Relaxed structures from a DFT study of an adlayer of Cp on Si-terminated IrSi(011) (axes b < a < c)

They can include metastable forms and reference structures, such as a clean host or a free molecule. Learned potentials proposed many of the starting structures, and made any amorphous part.

A slab (C15H15Ir48Si48), relaxed in rev-vdW-DF2 with the first 48 atoms held:
126
Lattice="13.176 0 0 -5.5698 11.9409 0 0 0 25" pbc="T T F"
Si 6.923 2.416 6
Si -0.296 2.818 6
Si 2.237 5.401 6
Si 8.194 5.803 6
Si -2.449 8.386 6
Si 3.507 8.788 6
Si 6.04 11.371 6
Si -1.179 11.774 6
Ir 0.398 0.6 6.788
Ir 4.62 2.107 6.788
Ir 8.888 3.585 6.788
Ir -0.066 5.092 6.788
Ir 4.201 6.571 6.788
Ir 8.423 8.078 6.788
Ir -0.485 9.556 6.788
Ir 3.737 11.063 6.788
Ir 6.696 0.194 7.05
Ir 10.963 1.672 7.05
Ir 2.009 3.179 7.05
Ir 6.277 4.657 7.05
Ir -2.677 6.164 7.05
Ir 1.59 7.643 7.05
Ir 5.812 9.15 7.05
Ir -3.096 10.628 7.05
Si 2.703 0.961 7.837
Si 8.66 1.364 7.837
Si 11.193 3.947 7.837
Si 3.973 4.349 7.837
Si 6.506 6.932 7.837
Si -0.713 7.334 7.837
Si 1.82 9.917 7.837
Si 7.777 10.319 7.837
Si 12.434 0.724 8.916
Si 5.215 1.126 8.916
Si 7.747 3.709 8.916
Si 0.528 4.111 8.916
Si 3.061 6.694 8.916
Si 9.018 7.096 8.916
Si -1.625 9.68 8.916
Si 4.331 10.082 8.916
Ir 10.131 0.415 9.704
Ir 1.222 1.894 9.704
Ir 5.444 3.401 9.704
Ir 9.712 4.879 9.704
Ir 0.758 6.386 9.704
Ir 5.025 7.864 9.704
Ir -3.929 9.371 9.704
Ir 0.339 10.849 9.704
Ir 7.516 1.495 9.902
Ir -1.377 2.957 9.893
Ir 2.829 4.482 9.93
Ir 7.117 5.942 9.886
Ir -1.858 7.472 9.932
Ir 2.435 8.936 9.892
Ir 6.634 10.449 9.936
Ir -2.26 11.912 9.888
Si 3.5 2.266 10.71
Si 9.505 2.643 10.706
Si -1.188 5.253 10.693
Si 4.845 5.622 10.687
Si 7.299 8.234 10.71
Si 0.16 8.604 10.677
Si 2.624 11.212 10.716
Si -4.524 11.587 10.699
Si 0.106 2.029 11.899
Si 6.056 2.425 11.909
Si 8.586 5.01 11.898
Si 1.367 5.417 11.883
Si 3.912 8.023 11.906
Si -3.331 8.405 11.888
Si -0.825 11.012 11.869
Si 5.198 11.362 11.857
Ir 6.793 0.199 12.531
Ir 10.937 1.76 12.503
Ir 6.246 4.747 12.506
Ir 1.575 7.739 12.512
Ir -3.132 10.716 12.53
Ir 2.086 3.205 12.578
Ir -2.596 6.19 12.565
Ir 5.898 9.169 12.614
Ir 4.125 1.252 12.689
Ir 8.321 2.781 12.725
Ir -0.565 4.232 12.666
Ir 3.635 5.762 12.656
Ir 7.925 7.215 12.681
Ir -1.054 8.742 12.658
Ir 7.443 11.725 12.669
Ir 3.258 10.23 12.771
Si 9.06 0.571 13.386
Si 0.909 9.896 13.378
Si -0.31 6.519 13.547
Si 1.822 0.917 13.562
Si 4.385 3.548 13.559
Si 10.326 3.92 13.554
Si 5.622 6.872 13.565
Si 8.191 9.502 13.577
C 2.102 3.197 14.786
C -2.563 6.179 14.778
C 5.919 9.131 14.816
H 1.359 3.952 15.066
H 9.868 6.935 15.055
H 5.178 9.882 15.117
C 1.766 1.778 15.291
C 3.531 3.503 15.301
C 10.28 4.759 15.288
C -1.137 6.49 15.3
C 5.594 7.701 15.308
C 7.351 9.44 15.327
H 0.767 1.679 15.748
H 9.275 4.659 15.733
H 3.636 4.488 15.787
H -1.033 7.487 15.761
H 4.603 7.594 15.779
H 7.452 10.424 15.815
C 3.887 2.332 16.15
C 2.92 1.393 16.151
C -1.758 4.394 16.177
C -0.798 5.341 16.185
C 6.753 7.32 16.164
C 7.709 8.271 16.177
H 2.985 0.43 16.661
H 4.847 2.241 16.661
H 11.47 3.446 16.716
H 0.138 5.277 16.743
H 6.82 6.359 16.678
H 8.657 8.195 16.714

A slab (C15H15Ir48Si48), relaxed in rev-vdW-DF2 with the first 48 atoms held:
126
Lattice="13.176 0 0 -5.5698 11.9409 0 0 0 25" pbc="T T F"
Si 6.923 2.416 6
Si -0.296 2.818 6
Si 2.237 5.401 6
Si 8.194 5.803 6
Si -2.449 8.386 6
Si 3.507 8.788 6
Si 6.04 11.371 6
Si -1.179 11.774 6
Ir 0.398 0.6 6.788
Ir 4.62 2.107 6.788
Ir 8.888 3.585 6.788
Ir -0.066 5.092 6.788
Ir 4.201 6.571 6.788
Ir 8.423 8.078 6.788
Ir -0.485 9.556 6.788
Ir 3.737 11.063 6.788
Ir 6.696 0.194 7.05
Ir 10.963 1.672 7.05
Ir 2.009 3.179 7.05
Ir 6.277 4.657 7.05
Ir -2.677 6.164 7.05
Ir 1.59 7.643 7.05
Ir 5.812 9.15 7.05
Ir -3.096 10.628 7.05
Si 2.703 0.961 7.837
Si 8.66 1.364 7.837
Si 11.193 3.947 7.837
Si 3.973 4.349 7.837
Si 6.506 6.932 7.837
Si -0.713 7.334 7.837
Si 1.82 9.917 7.837
Si 7.777 10.319 7.837
Si 12.434 0.724 8.916
Si 5.215 1.126 8.916
Si 7.747 3.709 8.916
Si 0.528 4.111 8.916
Si 3.061 6.694 8.916
Si 9.018 7.096 8.916
Si -1.625 9.68 8.916
Si 4.331 10.082 8.916
Ir 10.131 0.415 9.704
Ir 1.222 1.894 9.704
Ir 5.444 3.401 9.704
Ir 9.712 4.879 9.704
Ir 0.758 6.386 9.704
Ir 5.025 7.864 9.704
Ir -3.929 9.371 9.704
Ir 0.339 10.849 9.704
Ir 7.516 1.496 9.903
Ir -1.376 2.958 9.893
Ir 2.83 4.483 9.93
Ir 7.117 5.943 9.886
Ir -1.857 7.473 9.933
Ir 2.435 8.937 9.892
Ir 6.634 10.45 9.937
Ir -2.259 11.912 9.888
Si 3.501 2.267 10.712
Si 9.505 2.644 10.707
Si -1.188 5.254 10.694
Si 4.846 5.622 10.688
Si 7.3 8.235 10.711
Si 0.161 8.605 10.68
Si 2.623 11.214 10.718
Si -4.523 11.588 10.699
Si 0.108 2.033 11.898
Si 6.058 2.429 11.911
Si 8.587 5.015 11.899
Si 1.369 5.422 11.884
Si 3.913 8.027 11.907
Si -3.329 8.409 11.889
Si -0.823 11.017 11.869
Si 5.198 11.366 11.858
Ir 6.795 0.203 12.535
Ir 10.939 1.764 12.506
Ir 6.248 4.753 12.511
Ir 1.577 7.744 12.516
Ir -3.13 10.722 12.533
Ir 2.087 3.209 12.579
Ir -2.594 6.194 12.567
Ir 5.899 9.172 12.615
Ir 4.127 1.257 12.692
Ir 8.323 2.786 12.728
Ir -0.562 4.236 12.668
Ir 3.636 5.766 12.657
Ir 7.928 7.22 12.684
Ir -1.052 8.747 12.66
Ir 7.444 11.728 12.669
Ir 3.259 10.235 12.773
Si 9.062 0.576 13.388
Si 0.91 9.901 13.38
Si -0.308 6.524 13.548
Si 1.823 0.923 13.562
Si 4.387 3.554 13.56
Si 10.328 3.926 13.556
Si 5.624 6.878 13.567
Si 8.193 9.508 13.578
C 2.103 3.202 14.788
C -2.561 6.184 14.781
C 5.92 9.137 14.817
H 1.359 3.959 15.065
H 9.869 6.939 15.057
H 5.177 9.888 15.116
C 1.766 1.783 15.291
C 3.532 3.506 15.302
C 10.284 4.764 15.291
C -1.133 6.495 15.302
C 5.596 7.707 15.31
C 7.351 9.448 15.327
H 0.768 1.682 15.75
H 9.281 4.661 15.738
H 3.638 4.49 15.791
H -1.029 7.491 15.765
H 4.606 7.599 15.783
H 7.45 10.432 15.816
C 2.922 1.393 16.144
C 3.891 2.331 16.143
C -1.751 4.397 16.176
C -0.792 5.345 16.183
C 6.757 7.327 16.164
C 7.712 8.279 16.176
H 2.989 0.428 16.65
H 4.855 2.235 16.646
H 11.48 3.447 16.712
H 0.147 5.279 16.736
H 6.826 6.366 16.678
H 8.661 8.204 16.711

A slab (C15H15Ir48Si48), relaxed in rev-vdW-DF2 with the first 48 atoms held:
126
Lattice="13.176 0 0 -5.5698 11.9409 0 0 0 25" pbc="T T F"
Si 6.923 2.416 6
Si -0.296 2.818 6
Si 2.237 5.401 6
Si 8.194 5.803 6
Si -2.449 8.386 6
Si 3.507 8.788 6
Si 6.04 11.371 6
Si -1.179 11.774 6
Ir 0.398 0.6 6.788
Ir 4.62 2.107 6.788
Ir 8.888 3.585 6.788
Ir -0.066 5.092 6.788
Ir 4.201 6.571 6.788
Ir 8.423 8.078 6.788
Ir -0.485 9.556 6.788
Ir 3.737 11.063 6.788
Ir 6.696 0.194 7.05
Ir 10.963 1.672 7.05
Ir 2.009 3.179 7.05
Ir 6.277 4.657 7.05
Ir -2.677 6.164 7.05
Ir 1.59 7.643 7.05
Ir 5.812 9.15 7.05
Ir -3.096 10.628 7.05
Si 2.703 0.961 7.837
Si 8.66 1.364 7.837
Si 11.193 3.947 7.837
Si 3.973 4.349 7.837
Si 6.506 6.932 7.837
Si -0.713 7.334 7.837
Si 1.82 9.917 7.837
Si 7.777 10.319 7.837
Si 12.434 0.724 8.916
Si 5.215 1.126 8.916
Si 7.747 3.709 8.916
Si 0.528 4.111 8.916
Si 3.061 6.694 8.916
Si 9.018 7.096 8.916
Si -1.625 9.68 8.916
Si 4.331 10.082 8.916
Ir 10.131 0.415 9.704
Ir 1.222 1.894 9.704
Ir 5.444 3.401 9.704
Ir 9.712 4.879 9.704
Ir 0.758 6.386 9.704
Ir 5.025 7.864 9.704
Ir -3.929 9.371 9.704
Ir 0.339 10.849 9.704
Ir 7.514 1.505 9.894
Ir -1.376 2.965 9.904
Ir 2.828 4.486 9.935
Ir 7.111 5.942 9.888
Ir -1.865 7.463 9.891
Ir 2.431 8.937 9.936
Ir 6.633 10.45 9.934
Ir -2.258 11.913 9.887
Si 3.499 2.269 10.709
Si 9.502 2.639 10.722
Si -1.178 5.251 10.702
Si 4.841 5.621 10.691
Si 7.298 8.238 10.714
Si 0.139 8.606 10.697
Si 2.607 11.241 10.678
Si -4.527 11.592 10.692
Si 0.104 2.048 11.905
Si 6.065 2.441 11.909
Si 8.537 5.032 11.868
Si 1.355 5.435 11.886
Si 3.918 8.012 11.887
Si -3.335 8.398 11.901
Si -0.801 10.991 11.896
Si 5.206 11.385 11.858
Ir 6.794 0.214 12.508
Ir 10.943 1.771 12.547
Ir 6.227 4.755 12.524
Ir -2.585 6.17 12.498
Ir -3.126 10.72 12.51
Ir 2.091 3.215 12.597
Ir 1.589 7.739 12.586
Ir 5.892 9.181 12.613
Ir 4.132 1.249 12.681
Ir -0.555 4.252 12.726
Ir 3.633 5.762 12.663
Ir 7.922 7.221 12.688
Ir -1.065 8.741 12.663
Ir 3.244 10.216 12.669
Ir 7.448 11.735 12.668
Ir 8.331 2.799 12.77
Si 9.034 0.541 13.376
Si 10.301 3.973 13.394
Si 0.903 9.947 13.54
Si 1.831 0.917 13.553
Si 4.388 3.536 13.568
Si -0.372 6.544 13.551
Si 5.614 6.887 13.568
Si 8.194 9.518 13.561
C 2.11 3.172 14.807
C 1.53 7.768 14.805
C 5.931 9.151 14.822
H 1.366 3.919 15.107
H 2.525 7.419 15.109
H 5.199 9.911 15.121
C 1.788 1.743 15.296
C 3.543 3.478 15.313
C 0.371 6.873 15.298
C 5.601 7.723 15.311
C 1.191 9.199 15.3
C 7.372 9.442 15.314
H 0.795 1.627 15.761
H 3.65 4.458 15.81
H 0.688 5.934 15.782
H 4.624 7.619 15.813
H 2.03 9.722 15.79
H 7.489 10.412 15.827
C 2.951 1.354 16.14
C 3.913 2.3 16.145
C 6.781 7.309 16.119
C -0.479 7.765 16.135
C 7.751 8.246 16.116
C -0.033 9.036 16.133
H 3.025 0.384 16.637
H 4.877 2.209 16.648
H 6.858 6.329 16.595
H -1.388 7.419 16.631
H 8.727 8.136 16.592
H -0.524 9.875 16.629

A slab (C15H15Ir48Si48), relaxed in rev-vdW-DF2 with the first 48 atoms held:
126
Lattice="13.176 0 0 -5.5698 11.9409 0 0 0 25" pbc="T T F"
Si 6.923 2.416 6
Si -0.296 2.818 6
Si 2.237 5.401 6
Si 8.194 5.803 6
Si -2.449 8.386 6
Si 3.507 8.788 6
Si 6.04 11.371 6
Si -1.179 11.774 6
Ir 0.398 0.6 6.788
Ir 4.62 2.107 6.788
Ir 8.888 3.585 6.788
Ir -0.066 5.092 6.788
Ir 4.201 6.571 6.788
Ir 8.423 8.078 6.788
Ir -0.485 9.556 6.788
Ir 3.737 11.063 6.788
Ir 6.696 0.194 7.05
Ir 10.963 1.672 7.05
Ir 2.009 3.179 7.05
Ir 6.277 4.657 7.05
Ir -2.677 6.164 7.05
Ir 1.59 7.643 7.05
Ir 5.812 9.15 7.05
Ir -3.096 10.628 7.05
Si 2.703 0.961 7.837
Si 8.66 1.364 7.837
Si 11.193 3.947 7.837
Si 3.973 4.349 7.837
Si 6.506 6.932 7.837
Si -0.713 7.334 7.837
Si 1.82 9.917 7.837
Si 7.777 10.319 7.837
Si 12.434 0.724 8.916
Si 5.215 1.126 8.916
Si 7.747 3.709 8.916
Si 0.528 4.111 8.916
Si 3.061 6.694 8.916
Si 9.018 7.096 8.916
Si -1.625 9.68 8.916
Si 4.331 10.082 8.916
Ir 10.131 0.415 9.704
Ir 1.222 1.894 9.704
Ir 5.444 3.401 9.704
Ir 9.712 4.879 9.704
Ir 0.758 6.386 9.704
Ir 5.025 7.864 9.704
Ir -3.929 9.371 9.704
Ir 0.339 10.849 9.704
Ir 7.511 1.49 9.931
Ir 11.795 2.952 9.887
Ir 2.839 4.505 9.944
Ir 7.129 5.95 9.873
Ir -1.859 7.464 9.933
Ir 2.427 8.921 9.883
Ir 6.634 10.457 9.896
Ir -2.261 11.921 9.901
Si 3.521 2.249 10.709
Si 9.523 2.635 10.683
Si -1.202 5.249 10.706
Si 4.854 5.627 10.667
Si 7.311 8.23 10.685
Si 0.155 8.612 10.687
Si 2.615 11.217 10.707
Si -4.559 11.59 10.718
Si 0.025 2.022 11.866
Si 6.04 2.409 11.889
Si 8.591 5.01 11.892
Si 1.305 5.38 11.884
Si 3.86 7.954 11.905
Si -3.298 8.385 11.86
Si -0.786 11 11.91
Si 5.17 11.37 11.907
Ir 6.233 4.752 12.422
Ir 10.898 1.749 12.512
Ir 2.078 3.14 12.454
Ir 1.526 7.71 12.496
Ir 5.896 9.13 12.471
Ir -3.126 10.721 12.536
Ir 6.775 0.206 12.604
Ir 8.3 2.761 12.647
Ir -2.611 6.182 12.605
Ir -0.592 4.211 12.677
Ir 3.542 5.665 12.674
Ir 7.928 7.211 12.715
Ir -1.059 8.74 12.659
Ir 3.242 10.171 12.667
Ir 4.131 1.269 12.767
Ir 7.43 11.728 12.761
Si 1.794 0.969 13.408
Si 8.135 9.487 13.368
Si 5.646 6.87 13.493
Si 9.067 0.529 13.563
Si 4.372 3.547 13.565
Si 10.278 3.881 13.562
Si -0.324 6.514 13.56
Si 0.941 9.848 13.551
C 6.801 0.163 14.813
C -2.588 6.15 14.81
C 3.78 5.776 14.87
H 6.063 0.918 15.115
H 2.78 6.145 15.132
H 9.858 6.914 15.106
C 8.237 0.46 15.313
C 4.128 4.356 15.337
C 10.245 4.725 15.3
C -1.15 6.436 15.314
C 4.948 6.661 15.291
C 0.903 10.675 15.297
H 4.683 7.645 15.709
H 8.351 1.438 15.813
H 3.295 3.821 15.824
H 9.254 4.624 15.773
H -1.035 7.41 15.822
H -0.088 10.562 15.767
C -1.765 4.313 16.129
C 5.375 4.511 16.13
C -0.789 5.244 16.129
C 5.822 5.784 16.113
C 2.07 10.275 16.131
C 3.037 11.215 16.135
H 11.479 3.339 16.616
H 5.885 3.672 16.608
H 0.179 5.133 16.623
H 6.745 6.134 16.58
H 2.142 9.303 16.625
H 4.004 11.117 16.631

A slab (C20H20Ir48Si48), relaxed in rev-vdW-DF2 with the first 48 atoms held:
136
Lattice="13.176 0 0 -5.5698 11.9409 0 0 0 25" pbc="T T F"
Si 6.923 2.416 6
Si -0.296 2.818 6
Si 2.237 5.401 6
Si 8.194 5.803 6
Si -2.449 8.386 6
Si 3.507 8.788 6
Si 6.04 11.371 6
Si -1.179 11.774 6
Ir 0.398 0.6 6.788
Ir 4.62 2.107 6.788
Ir 8.888 3.585 6.788
Ir -0.066 5.092 6.788
Ir 4.201 6.571 6.788
Ir 8.423 8.078 6.788
Ir -0.485 9.556 6.788
Ir 3.737 11.063 6.788
Ir 6.696 0.194 7.05
Ir 10.963 1.672 7.05
Ir 2.009 3.179 7.05
Ir 6.277 4.657 7.05
Ir -2.677 6.164 7.05
Ir 1.59 7.643 7.05
Ir 5.812 9.15 7.05
Ir -3.096 10.628 7.05
Si 2.703 0.961 7.837
Si 8.66 1.364 7.837
Si 11.193 3.947 7.837
Si 3.973 4.349 7.837
Si 6.506 6.932 7.837
Si -0.713 7.334 7.837
Si 1.82 9.917 7.837
Si 7.777 10.319 7.837
Si 12.434 0.724 8.916
Si 5.215 1.126 8.916
Si 7.747 3.709 8.916
Si 0.528 4.111 8.916
Si 3.061 6.694 8.916
Si 9.018 7.096 8.916
Si -1.625 9.68 8.916
Si 4.331 10.082 8.916
Ir 10.131 0.415 9.704
Ir 1.222 1.894 9.704
Ir 5.444 3.401 9.704
Ir 9.712 4.879 9.704
Ir 0.758 6.386 9.704
Ir 5.025 7.864 9.704
Ir -3.929 9.371 9.704
Ir 0.339 10.849 9.704
Ir 7.515 1.496 9.928
Ir -1.373 2.954 9.885
Ir 2.829 4.481 9.927
Ir 7.117 5.939 9.885
Ir -1.858 7.466 9.927
Ir 2.43 8.924 9.885
Ir 6.632 10.452 9.927
Ir -2.256 11.91 9.885
Si 3.497 2.264 10.697
Si 9.533 2.632 10.686
Si -1.19 5.249 10.697
Si 4.847 5.617 10.685
Si 7.299 8.235 10.697
Si 0.16 8.603 10.685
Si 2.613 11.22 10.697
Si -4.526 11.588 10.686
Si 0.09 2.019 11.899
Si 6.038 2.418 11.886
Si 8.579 5.004 11.898
Si 1.35 5.403 11.886
Si 3.893 7.99 11.898
Si -3.336 8.389 11.886
Si -0.793 10.975 11.898
Si 5.154 11.374 11.886
Ir 10.93 1.75 12.508
Ir 6.243 4.734 12.506
Ir 1.556 7.72 12.507
Ir -3.13 10.705 12.508
Ir 6.761 0.205 12.566
Ir 2.074 3.19 12.566
Ir 3.623 5.739 12.649
Ir -2.613 6.176 12.564
Ir -1.063 8.725 12.649
Ir 5.877 9.161 12.565
Ir 4.108 1.239 12.671
Ir 8.31 2.754 12.65
Ir -0.579 4.224 12.67
Ir 7.911 7.209 12.669
Ir 3.225 10.194 12.669
Ir 7.427 11.71 12.651
Si 10.298 3.884 13.549
Si 5.611 6.868 13.547
Si 0.925 9.852 13.548
Si 9.059 0.543 13.554
Si 1.809 0.898 13.55
Si 4.372 3.529 13.554
Si -0.316 6.514 13.555
Si 8.175 9.498 13.555
C 6.774 0.191 14.772
C 2.086 3.179 14.771
C -2.604 6.166 14.768
C 5.888 9.147 14.771
H 6.027 0.942 15.055
H 1.337 3.929 15.053
H 9.823 6.917 15.05
H 5.141 9.899 15.053
C 8.2 0.505 15.296
C 1.757 1.757 15.279
C 3.511 3.497 15.295
C 10.241 4.744 15.277
C -1.18 6.483 15.295
C 5.556 7.725 15.276
C 7.314 9.461 15.296
C 0.873 10.709 15.278
H 0.757 1.656 15.733
H 9.238 4.645 15.726
H 4.554 7.625 15.728
H -0.127 10.609 15.732
H 8.296 1.496 15.774
H 3.605 4.49 15.768
H -1.085 7.476 15.767
H 7.41 10.451 15.773
C 2.902 1.392 16.16
C 3.858 2.343 16.171
C -1.794 4.379 16.162
C -0.836 5.329 16.172
C 6.699 7.355 16.156
C 7.659 8.302 16.167
C 2.019 10.339 16.156
C 2.978 11.287 16.166
H 2.963 0.44 16.692
H 4.799 2.277 16.721
H 11.44 3.427 16.695
H 0.104 5.262 16.725
H 6.757 6.401 16.686
H 8.6 8.232 16.716
H 2.077 9.385 16.685
H 3.92 11.217 16.715

A slab (C20H20Ir48Si48), relaxed in rev-vdW-DF2 with the first 48 atoms held:
136
Lattice="13.176 0 0 -5.5698 11.9409 0 0 0 25" pbc="T T F"
Si 6.923 2.416 6
Si -0.296 2.818 6
Si 2.237 5.401 6
Si 8.194 5.803 6
Si -2.449 8.386 6
Si 3.507 8.788 6
Si 6.04 11.371 6
Si -1.179 11.774 6
Ir 0.398 0.6 6.788
Ir 4.62 2.107 6.788
Ir 8.888 3.585 6.788
Ir -0.066 5.092 6.788
Ir 4.201 6.571 6.788
Ir 8.423 8.078 6.788
Ir -0.485 9.556 6.788
Ir 3.737 11.063 6.788
Ir 6.696 0.194 7.05
Ir 10.963 1.672 7.05
Ir 2.009 3.179 7.05
Ir 6.277 4.657 7.05
Ir -2.677 6.164 7.05
Ir 1.59 7.643 7.05
Ir 5.812 9.15 7.05
Ir -3.096 10.628 7.05
Si 2.703 0.961 7.837
Si 8.66 1.364 7.837
Si 11.193 3.947 7.837
Si 3.973 4.349 7.837
Si 6.506 6.932 7.837
Si -0.713 7.334 7.837
Si 1.82 9.917 7.837
Si 7.777 10.319 7.837
Si 12.434 0.724 8.916
Si 5.215 1.126 8.916
Si 7.747 3.709 8.916
Si 0.528 4.111 8.916
Si 3.061 6.694 8.916
Si 9.018 7.096 8.916
Si -1.625 9.68 8.916
Si 4.331 10.082 8.916
Ir 10.131 0.415 9.704
Ir 1.222 1.894 9.704
Ir 5.444 3.401 9.704
Ir 9.712 4.879 9.704
Ir 0.758 6.386 9.704
Ir 5.025 7.864 9.704
Ir -3.929 9.371 9.704
Ir 0.339 10.849 9.704
Ir 7.512 1.498 9.932
Ir -1.377 2.954 9.883
Ir 2.818 4.479 9.883
Ir 7.114 5.948 9.932
Ir -1.861 7.468 9.932
Ir 2.426 8.925 9.883
Ir 6.621 10.45 9.883
Ir -2.259 11.918 9.932
Si 3.489 2.284 10.678
Si 9.527 2.634 10.678
Si -1.192 5.252 10.7
Si 4.822 5.618 10.7
Si 7.292 8.255 10.678
Si 0.154 8.605 10.678
Si 2.612 11.223 10.7
Si -4.551 11.589 10.7
Si 0.073 2.013 11.897
Si 6.04 2.443 11.885
Si 8.592 5.013 11.885
Si 1.352 5.395 11.897
Si 3.876 7.983 11.897
Si -3.333 8.413 11.885
Si -0.781 10.984 11.885
Si 5.155 11.365 11.897
Ir 10.921 1.747 12.492
Ir 2.095 3.172 12.492
Ir 1.548 7.717 12.492
Ir 5.898 9.143 12.492
Ir 6.765 0.218 12.587
Ir 6.27 4.731 12.587
Ir -2.608 6.189 12.587
Ir -3.103 10.701 12.587
Ir 4.111 1.244 12.652
Ir 8.321 2.759 12.652
Ir -0.574 4.215 12.668
Ir 3.621 5.74 12.669
Ir 7.914 7.214 12.652
Ir -1.052 8.729 12.652
Ir 3.229 10.185 12.668
Ir 7.424 11.71 12.668
Si 9.068 0.538 13.546
Si 1.783 0.983 13.546
Si 4.292 3.516 13.546
Si 10.304 3.883 13.546
Si -0.305 6.509 13.546
Si 5.586 6.953 13.545
Si 8.095 9.486 13.546
Si 0.93 9.853 13.546
C 6.8 0.176 14.796
C 6.218 4.745 14.795
C -2.573 6.147 14.795
C -3.156 10.715 14.795
H 6.06 0.924 15.108
H 7.208 4.391 15.107
H 9.863 6.895 15.107
H -2.165 10.361 15.107
C 2.082 0.206 15.295
C 8.238 0.48 15.295
C 5.055 3.85 15.288
C 10.283 4.716 15.287
C 5.885 6.176 15.295
C -1.136 6.452 15.295
C -4.318 9.821 15.288
C 0.911 10.685 15.288
H 2.922 0.721 15.794
H 8.349 1.459 15.795
H 5.373 2.916 15.78
H 9.301 4.609 15.779
H 6.725 6.691 15.794
H -1.025 7.431 15.793
H -4 8.886 15.78
H -0.07 10.578 15.78
C 0.855 0.046 16.124
C -1.722 4.326 16.122
C 4.205 4.747 16.122
C -0.762 5.272 16.125
C 4.658 6.016 16.123
C 2.083 10.294 16.121
C 8.008 10.717 16.122
C 3.043 11.241 16.123
H 0.365 0.886 16.621
H 11.531 3.355 16.617
H 3.292 4.406 16.614
H 0.205 5.184 16.623
H 4.167 6.856 16.62
H 2.161 9.322 16.613
H 7.095 10.377 16.615
H 4.011 11.151 16.619

A slab (C20H20Ir48Si48), relaxed in rev-vdW-DF2 with the first 48 atoms held:
136
Lattice="13.176 0 0 -5.5698 11.9409 0 0 0 25" pbc="T T F"
Si 6.923 2.416 6
Si -0.296 2.818 6
Si 2.237 5.401 6
Si 8.194 5.803 6
Si -2.449 8.386 6
Si 3.507 8.788 6
Si 6.04 11.371 6
Si -1.179 11.774 6
Ir 0.398 0.6 6.788
Ir 4.62 2.107 6.788
Ir 8.888 3.585 6.788
Ir -0.066 5.092 6.788
Ir 4.201 6.571 6.788
Ir 8.423 8.078 6.788
Ir -0.485 9.556 6.788
Ir 3.737 11.063 6.788
Ir 6.696 0.194 7.05
Ir 10.963 1.672 7.05
Ir 2.009 3.179 7.05
Ir 6.277 4.657 7.05
Ir -2.677 6.164 7.05
Ir 1.59 7.643 7.05
Ir 5.812 9.15 7.05
Ir -3.096 10.628 7.05
Si 2.703 0.961 7.837
Si 8.66 1.364 7.837
Si 11.193 3.947 7.837
Si 3.973 4.349 7.837
Si 6.506 6.932 7.837
Si -0.713 7.334 7.837
Si 1.82 9.917 7.837
Si 7.777 10.319 7.837
Si 12.434 0.724 8.916
Si 5.215 1.126 8.916
Si 7.747 3.709 8.916
Si 0.528 4.111 8.916
Si 3.061 6.694 8.916
Si 9.018 7.096 8.916
Si -1.625 9.68 8.916
Si 4.331 10.082 8.916
Ir 10.131 0.415 9.704
Ir 1.222 1.894 9.704
Ir 5.444 3.401 9.704
Ir 9.712 4.879 9.704
Ir 0.758 6.386 9.704
Ir 5.025 7.864 9.704
Ir -3.929 9.371 9.704
Ir 0.339 10.849 9.704
Ir 7.512 1.498 9.932
Ir -1.377 2.954 9.883
Ir 2.818 4.479 9.883
Ir 7.113 5.948 9.931
Ir -1.861 7.469 9.931
Ir 2.426 8.925 9.883
Ir 6.621 10.45 9.882
Ir -2.26 11.919 9.932
Si 3.487 2.285 10.678
Si 9.528 2.634 10.678
Si -1.191 5.252 10.701
Si 4.822 5.619 10.7
Si 7.291 8.255 10.678
Si 0.154 8.604 10.679
Si 2.612 11.222 10.7
Si -4.551 11.589 10.701
Si 0.073 2.013 11.898
Si 6.039 2.443 11.884
Si 8.592 5.013 11.884
Si 1.351 5.395 11.898
Si 3.875 7.983 11.898
Si -3.334 8.414 11.885
Si -0.782 10.983 11.885
Si 5.154 11.366 11.898
Ir 10.92 1.748 12.493
Ir 2.095 3.173 12.493
Ir 1.547 7.718 12.493
Ir 5.897 9.143 12.492
Ir 6.764 0.219 12.586
Ir 6.27 4.731 12.586
Ir -2.609 6.19 12.585
Ir -3.104 10.701 12.588
Ir 4.111 1.244 12.651
Ir 8.32 2.759 12.651
Ir -0.574 4.216 12.67
Ir 3.621 5.74 12.669
Ir 7.914 7.214 12.651
Ir -1.053 8.73 12.651
Ir 3.229 10.186 12.669
Ir 7.423 11.711 12.668
Si 9.067 0.539 13.545
Si 1.783 0.983 13.545
Si 4.292 3.516 13.546
Si 10.302 3.884 13.546
Si -0.306 6.509 13.546
Si 5.586 6.953 13.545
Si 8.093 9.486 13.545
Si 0.93 9.854 13.546
C 6.796 0.179 14.794
C 6.219 4.744 14.794
C -2.578 6.151 14.793
C -3.158 10.714 14.796
H 6.055 0.927 15.105
H 7.211 4.391 15.104
H 9.858 6.899 15.103
H -2.168 10.359 15.108
C 2.079 0.206 15.295
C 8.233 0.485 15.294
C 5.058 3.848 15.286
C 10.277 4.721 15.287
C 5.885 6.175 15.294
C -1.141 6.456 15.294
C -4.322 9.821 15.288
C 0.907 10.689 15.287
H 2.919 0.718 15.797
H 8.342 1.465 15.791
H 5.376 2.913 15.779
H 9.295 4.615 15.777
H 6.724 6.69 15.794
H -1.031 7.436 15.791
H -4.006 8.888 15.784
H -0.074 10.583 15.779
C 0.848 0.048 16.117
C -1.729 4.331 16.123
C 4.207 4.743 16.12
C -0.769 5.277 16.125
C 4.657 6.014 16.121
C 2.079 10.3 16.122
C 8.001 10.72 16.116
C 3.038 11.247 16.123
H 0.352 0.889 16.606
H 11.523 3.36 16.617
H 3.293 4.402 16.611
H 0.2 5.185 16.62
H 4.163 6.853 16.614
H 2.157 9.329 16.615
H 7.085 10.381 16.604
H 4.007 11.155 16.617
